Relaxed structures: P63/mmc Mg(0001) on P4/mmm NbRu(110)

7 cells of Mg(0001) on 4 of NbRu(110), with [1-100] along [1-11]; the film is strained by +0.9% and −3.3% in the plane and +0.6% along its normal. The learned potential PET-MAD placed the film on the substrate, for up to three pairs of terminations. DFT then relaxed up to 6 Å on each side of the interface, with the rest of the substrate held and the rest of the film rigid, and the same atoms of each slab alone.

The interface (Mg35Nb24Ru24), relaxed in r2SCAN+rVV10:
83
Lattice="3.3987 4.2973 0 -6.7974 8.5946 0 0 0 38.4" pbc="T T F"
Nb -0.088 2.149 7.349
Nb -3.486 6.446 7.349
Nb -0.088 6.446 7.349
Nb -3.486 10.743 7.349
Ru -1.605 4.287 7.532
Ru 1.794 4.287 7.532
Ru -5.004 8.584 7.532
Ru -1.605 8.584 7.532
Nb -3.377 4.295 9.51
Nb 0.021 4.295 9.51
Nb -6.776 8.592 9.51
Nb -3.377 8.592 9.51
Ru 1.672 2.143 9.572
Ru -1.727 6.44 9.572
Ru 1.672 6.44 9.572
Ru -1.727 10.737 9.572
Nb -0.009 2.148 11.721
Ru -1.687 4.295 11.728
Ru 1.712 4.295 11.728
Nb -3.408 6.445 11.721
Nb -0.009 6.445 11.721
Ru -5.085 8.593 11.728
Ru -1.687 8.593 11.728
Nb -3.408 10.742 11.721
Ru -1.773 6.397 13.882
Ru 1.37 6.374 13.866
Ru -5.023 6.509 13.884
Nb -3.333 8.649 13.908
Nb -0.065 8.563 13.893
Ru -4.778 10.811 13.877
Nb 0.068 0.319 13.963
Nb -0.065 3.965 13.97
Nb -0.015 2.122 16.038
Ru 1.68 4.286 15.996
Ru -2.05 4.18 16.084
Nb -0.144 6.211 16.079
Nb -3.389 6.461 16.112
Ru -1.681 8.623 16.065
Ru -4.722 8.724 16.107
Nb -3.244 11.035 16.086
Nb 0.047 0.456 18.097
Nb -0.036 3.82 18.069
Ru -1.845 6.463 18.129
Ru 1.245 6.293 18.181
Ru -4.9 6.504 18.177
Ru -4.704 10.866 18.205
Nb -3.321 4.25 18.402
Nb -3.277 8.741 18.363
Mg -0.631 5.818 20.382
Mg -2.92 11.053 20.413
Mg 1.655 4.139 20.479
Mg -3.395 6.769 20.541
Mg -1.308 2.824 20.588
Mg -5.42 9.589 20.612
Mg -1.374 8.666 20.873
Mg -2.15 4.397 23.052
Mg -3.875 9.26 23.122
Mg 0.436 2.602 23.178
Mg 0.882 5.631 23.192
Mg -3.469 12.425 23.16
Mg -4.536 6.227 23.307
Mg -1.59 7.321 23.367
Mg -1.41 2.677 25.784
Mg 1.504 3.905 25.784
Mg -0.924 5.747 25.784
Mg -3.352 7.589 25.784
Mg -0.439 8.816 25.784
Mg -5.779 9.43 25.784
Mg -2.866 10.658 25.784
Mg 0.377 2.528 28.391
Mg -2.051 4.37 28.391
Mg 0.862 5.598 28.391
Mg -4.478 6.212 28.391
Mg -1.565 7.439 28.391
Mg -3.993 9.281 28.391
Mg -3.507 12.351 28.391
Mg -1.409 2.675 31.021
Mg 1.505 3.902 31.021
Mg -0.923 5.744 31.021
Mg -3.351 7.586 31.021
Mg -0.438 8.813 31.021
Mg -5.778 9.427 31.021
Mg -2.865 10.655 31.021

The strained slab of P63/mmc Mg(0001) alone (Mg35), relaxed in r2SCAN+rVV10:
35
Lattice="3.3987 4.2973 0 -6.7974 8.5946 0 0 0 24" pbc="T T F"
Mg -1.406 2.645 6.764
Mg 1.508 3.872 6.765
Mg -0.921 5.715 6.769
Mg -3.349 7.556 6.772
Mg -0.433 8.784 6.768
Mg -5.775 9.396 6.766
Mg -2.863 10.626 6.768
Mg 0.374 2.523 9.395
Mg -2.052 4.364 9.396
Mg 0.861 5.594 9.394
Mg -4.481 6.204 9.395
Mg -1.568 7.433 9.399
Mg -3.996 9.275 9.398
Mg -3.511 12.345 9.396
Mg -1.409 2.649 11.999
Mg 1.504 3.877 11.999
Mg -0.924 5.719 11.999
Mg -3.351 7.561 11.999
Mg -0.438 8.788 11.999
Mg -5.779 9.402 11.999
Mg -2.866 10.63 11.999
Mg 0.377 2.5 14.606
Mg -2.05 4.342 14.606
Mg 0.863 5.569 14.606
Mg -4.478 6.183 14.606
Mg -1.565 7.411 14.606
Mg -3.992 9.253 14.606
Mg -3.507 12.322 14.606
Mg -1.408 2.646 17.236
Mg 1.505 3.874 17.236
Mg -0.923 5.716 17.236
Mg -3.35 7.558 17.236
Mg -0.437 8.785 17.236
Mg -5.778 9.399 17.236
Mg -2.865 10.627 17.236
